Relaxed crystal structures

CuCo2FeO5 (Cm), relaxed in r2SCAN+U:
{"group": "Cm", "cell": {"a": 9.885, "b": 2.965, "c": 7.411, "beta": 122.27}, "sites": [["Cu", "2a", 0, 0, 0], ["Co", "2a", 0.1821, 0, 0.7773], ["Co", "2a", 0.8163, 0, 0.1965], ["Fe", "2a", 0.3596, 0, 0.5655], ["O", "2a", 0.2053, 0, 0.2655], ["O", "2a", 0.3901, 0, 0.0715], ["O", "2a", 0.5839, 0, 0.8898], ["O", "2a", 0.7966, 0, 0.7048], ["O", "2a", 0.9707, 0, 0.5199]]}

CuCo2FeO5 (P21), relaxed in r2SCAN+U:
{"group": "P2_1", "cell": {"a": 10.208, "b": 5.817, "c": 10.249, "beta": 110.12}, "sites": [["Cu", "2a", 0.0006, 0, 0.0002], ["Cu", "2a", 0.001, 0.2469, 0.7522], ["Cu", "2a", 0.3649, 0.7611, 0.2059], ["Co", "2a", 0.0004, 0.9932, 0.4996], ["Co", "2a", 0.1879, 0.2449, 0.3122], ["Co", "2a", 0.1882, 0.7506, 0.8184], ["Co", "2a", 0.498, 0.2484, 0.2477], ["Co", "2a", 0.4993, 0.5056, 0.0012], ["Co", "2a", 0.4998, 0.9878, 0.4993], ["Fe", "2a", 0.246, 0.2549, 0.9989], ["Fe", "2a", 0.2477, 0.7408, 0.497], ["Fe", "2a", 0.3184, 0.2422, 0.6841], ["O", "2a", 0.111, 0.4809, 0.8809], ["O", "2a", 0.113, 0.0205, 0.8826], ["O", "2a", 0.1146, 0.5149, 0.3759], ["O", "2a", 0.1171, 0.9721, 0.3765], ["O", "2a", 0.118, 0.2502, 0.1083], ["O", "2a", 0.1247, 0.2434, 0.6055], ["O", "2a", 0.1266, 0.7432, 0.6147], ["O", "2a", 0.379, 0.4932, 0.1097], ["O", "2a", 0.3798, 0.0136, 0.1045], ["O", "2a", 0.3814, 0.9828, 0.6125], ["O", "2a", 0.3826, 0.4998, 0.6138], ["O", "2a", 0.3841, 0.2542, 0.8868], ["O", "2a", 0.3863, 0.7336, 0.3957], ["O", "2a", 0.3942, 0.2378, 0.3867], ["O", "2a", 0.3954, 0.7553, 0.888]]}

CuCo2FeO5 (P21/m), relaxed in r2SCAN+U:
{"group": "P2_1/m", "cell": {"a": 5.007, "b": 5.5, "c": 12.832, "beta": 97.21}, "sites": [["Cu", "2a", 0, 0, 0], ["Cu", "2e", 0.4922, 0.25, 0.0021], ["Co", "2e", 0.2419, 0.25, 0.2251], ["Co", "2e", 0.7641, 0.25, 0.7818], ["Co", "4f", 0.2598, 0.0034, 0.778], ["Fe", "2e", 0.5231, 0.25, 0.5731], ["Fe", "2e", 0.9828, 0.25, 0.4484], ["O", "2e", 0.0627, 0.25, 0.7021], ["O", "2e", 0.4524, 0.25, 0.8579], ["O", "2e", 0.5399, 0.25, 0.1466], ["O", "2e", 0.9338, 0.25, 0.3007], ["O", "4f", 0.0444, 0.0054, 0.1443], ["O", "4f", 0.2526, 0.5, 0.4998], ["O", "4f", 0.4384, 0.5141, 0.3009]]}
